Relaxed structures from a DFT study of Mn at the Σ17 (410)[001] symmetric tilt grain boundary in fcc Cu

They can include metastable forms and reference structures, such as a clean host or a free molecule. Learned potentials proposed many of the starting structures, and made any amorphous part.

A slab (Cu161Mn, net moment 4.4 μB), relaxed in r2SCAN with the first 27 atoms held:
162
Lattice="5.3635 -7.3714 0 5.3635 7.3714 0 0 0 35.94" pbc="T T F"
Cu 3.577 -2.036 16.774
Cu 7.152 -2.036 16.774
Cu 5.364 5.335 16.774
Cu 1.789 -0.191 17.088
Cu 5.364 -0.191 17.088
Cu 8.94 -0.191 17.088
Cu 5.364 -5.777 17.466
Cu 3.577 1.594 17.466
Cu 7.152 1.594 17.466
Cu 3.577 -4.198 18.611
Cu 7.152 -4.198 18.611
Cu 1.789 -2.352 18.621
Cu 5.364 -2.352 18.621
Cu 8.94 -2.352 18.621
Cu 3.577 -0.542 18.62
Cu 7.152 -0.542 18.62
Cu 5.364 3.173 18.611
Cu 5.364 6.829 18.62
Cu 5.364 -5.769 19.77
Cu 3.577 1.602 19.77
Cu 7.152 1.602 19.77
Cu 1.789 -0.186 20.148
Cu 5.364 -0.186 20.148
Cu 8.94 -0.186 20.148
Cu 3.577 -2.028 20.471
Cu 7.152 -2.028 20.471
Cu 5.364 5.343 20.471
Cu 5.374 -6.65 6.474
Cu 3.587 0.722 6.474
Cu 7.162 0.721 6.474
Cu 1.798 2.409 6.862
Cu 5.375 2.409 6.862
Cu 8.95 2.409 6.862
Cu 5.374 -3.243 7.257
Cu 3.586 4.128 7.256
Cu 7.162 4.129 7.256
Cu 3.587 -1.517 7.618
Cu 7.162 -1.517 7.618
Cu 5.374 5.854 7.618
Cu 1.798 0.189 8.033
Cu 5.374 0.189 8.033
Cu 8.949 0.189 8.033
Cu 5.374 -5.395 8.531
Cu 3.586 1.977 8.531
Cu 7.162 1.977 8.53
Cu 3.586 -3.641 8.948
Cu 7.162 -3.641 8.948
Cu 5.374 3.731 8.947
Cu 1.8 -1.916 9.367
Cu 5.375 -1.916 9.367
Cu 8.951 -1.916 9.367
Cu 3.586 -0.195 9.806
Cu 7.162 -0.196 9.806
Cu 5.374 7.176 9.806
Cu 1.798 1.533 10.245
Cu 5.374 1.533 10.245
Cu 8.949 1.533 10.245
Cu 5.374 -4.102 10.679
Cu 3.587 3.269 10.679
Cu 7.162 3.27 10.679
Cu 3.586 -2.369 11.111
Cu 7.162 -2.369 11.111
Cu 5.374 5.002 11.111
Cu 1.797 -0.636 11.544
Cu 5.372 -0.636 11.544
Cu 8.948 -0.636 11.544
Cu 5.371 -6.271 11.99
Cu 3.583 1.101 11.99
Cu 7.159 1.101 11.99
Cu 3.583 -4.54 12.421
Cu 7.159 -4.54 12.421
Cu 5.371 2.831 12.421
Cu 5.369 -2.813 12.842
Cu 3.582 4.559 12.842
Cu 7.157 4.559 12.842
Cu 3.581 -1.081 13.274
Cu 7.156 -1.081 13.274
Cu 5.368 6.29 13.274
Cu 1.792 0.662 13.716
Cu 5.367 0.663 13.717
Cu 8.943 0.663 13.716
Cu 5.368 -4.96 14.172
Cu 3.58 2.411 14.172
Cu 7.155 2.411 14.172
Cu 3.579 -3.241 14.591
Cu 7.154 -3.241 14.591
Cu 5.367 4.131 14.591
Cu 1.791 -1.538 15.007
Cu 5.366 -1.538 15.008
Cu 8.942 -1.538 15.007
Cu 5.366 -7.165 15.417
Cu 3.578 0.206 15.417
Cu 7.154 0.206 15.417
Cu 1.79 2.018 15.878
Cu 5.365 2.018 15.879
Cu 8.941 2.018 15.879
Cu 5.365 -3.649 16.42
Cu 3.577 3.723 16.42
Cu 7.153 3.723 16.419
Cu 5.364 -3.643 20.822
Cu 3.576 3.729 20.821
Cu 7.153 3.729 20.82
Cu 1.79 2.024 21.357
Cu 5.365 2.023 21.355
Cu 8.94 2.024 21.357
Cu 5.365 -7.155 21.819
Cu 3.578 0.211 21.819
Cu 7.151 0.212 21.819
Cu 1.789 -1.53 22.235
Cu 5.365 -1.535 22.236
Cu 8.94 -1.53 22.235
Cu 3.575 -3.234 22.649
Cu 7.154 -3.234 22.648
Cu 5.365 4.136 22.642
Cu 5.365 -4.949 23.064
Cu 3.581 2.417 23.063
Cu 7.15 2.417 23.063
Cu 1.795 0.673 23.515
Cu 5.366 0.666 23.517
Cu 8.938 0.673 23.515
Cu 3.581 -1.075 23.97
Cu 7.154 -1.075 23.97
Cu 5.367 6.302 23.962
Cu 5.369 -2.804 24.407
Cu 3.589 4.567 24.396
Cu 7.147 4.568 24.397
Cu 3.571 -4.526 24.812
Cu 7.168 -4.526 24.812
Cu 5.369 2.839 24.813
Cu 5.37 -6.253 25.233
Cu 3.589 1.112 25.249
Cu 7.15 1.112 25.249
Cu 1.794 -0.617 25.692
Cu 5.37 -0.636 25.713
Cu 8.946 -0.616 25.692
Cu 3.563 -2.367 26.141
Cu 7.178 -2.366 26.14
Cu 5.37 5.023 26.134
Cu 5.371 -4.087 26.552
Cu 3.608 3.288 26.57
Cu 7.133 3.287 26.57
Cu 1.802 1.592 26.977
Cu 5.37 1.553 26.999
Cu 8.938 1.592 26.977
Cu 3.566 -0.175 27.423
Cu 7.173 -0.175 27.423
Cu 5.371 7.229 27.396
Cu 1.772 -1.945 27.894
Cu 8.968 -1.943 27.894
Mn 5.37 -2.024 28.016
Cu 3.487 -3.692 28.35
Cu 7.254 -3.691 28.348
Cu 5.37 3.699 28.332
Cu 5.37 -5.3 28.673
Cu 3.612 1.946 28.698
Cu 7.128 1.947 28.699
Cu 5.37 0.239 29.136
Cu 1.748 0.319 29.073
Cu 8.993 0.319 29.073
Cu 3.472 -1.397 29.523
Cu 7.269 -1.396 29.523
Cu 5.37 5.957 29.465
